Relaxed structures: I4/mcm CuAl2(211) on F-43m BN(110)

2 cells of CuAl2(211) on 8 of BN(110), with [1-1-1] along [1-10]; the film is strained by +5.0% and −4.5% in the plane and +0.1% along its normal. The learned potential PET-MAD placed the film on the substrate, for up to three pairs of terminations. DFT then relaxed up to 6 Å on each side of the interface, with the rest of the substrate held and the rest of the film rigid, and the same atoms of each slab alone.

The strained slab of I4/mcm CuAl2(211) alone (40 Al and 20 Cu atoms), relaxed in r2SCAN+rVV10:
60
Lattice="-5.1061 0 0 -2.5531 -14.4423 0 0 0 24" pbc="T T F"
Cu -4.494 -9.109 6.819
Cu -0.672 -1.887 6.818
Al -5.543 -13.16 7.202
Al -1.726 -5.936 7.198
Al -3.36 -11.198 7.349
Al -2.014 -8.684 7.256
Al -4.643 -3.978 7.347
Al -3.298 -1.465 7.256
Al -3.049 -14.096 7.593
Al -4.341 -6.875 7.597
Cu -5.879 -10.77 7.8
Cu -2.055 -3.547 7.8
Cu -7.114 -12.383 9.086
Cu -3.287 -5.163 9.086
Al -4.572 -9.165 9.308
Al -0.744 -1.944 9.307
Al -2.066 -7.298 9.63
Al -3.344 -0.078 9.631
Al -4.598 -11.976 9.719
Al -5.877 -4.755 9.717
Al -2.075 -10.091 9.979
Al -3.354 -2.871 9.98
Cu -3.324 -14.064 10.182
Cu -4.6 -6.843 10.185
Cu -5.871 -8.461 11.437
Cu -2.041 -1.24 11.436
Al -7.136 -12.44 11.653
Al -3.307 -5.219 11.654
Al -4.618 -10.542 11.981
Al -3.347 -8.053 12.032
Al -0.788 -3.321 11.981
Al -4.624 -0.832 12.032
Al -4.668 -13.371 12.324
Al -5.945 -6.149 12.324
Cu -2.091 -10.126 12.555
Cu -3.368 -2.904 12.555
Cu -3.376 -11.756 13.756
Cu -4.652 -4.535 13.756
Al -5.9 -8.515 14.006
Al -2.07 -1.294 14.006
Al -7.211 -13.826 14.289
Al -5.912 -11.309 14.346
Al -3.381 -6.605 14.289
Al -2.083 -4.088 14.346
Al -3.402 -9.43 14.635
Al -4.679 -2.209 14.635
Cu -4.691 -13.438 14.863
Cu -5.968 -6.217 14.863
Cu -2.138 -7.846 16.16
Cu -3.415 -0.625 16.16
Al -3.565 -11.729 16.335
Al -4.842 -4.508 16.335
Al -4.683 -7.406 16.623
Al -0.854 -0.185 16.623
Al -6.066 -9.967 16.732
Al -2.236 -2.746 16.732
Al -6.163 -12.695 16.788
Al -2.333 -5.474 16.788
Cu -3.587 -9.494 17.148
Cu -4.864 -2.272 17.148
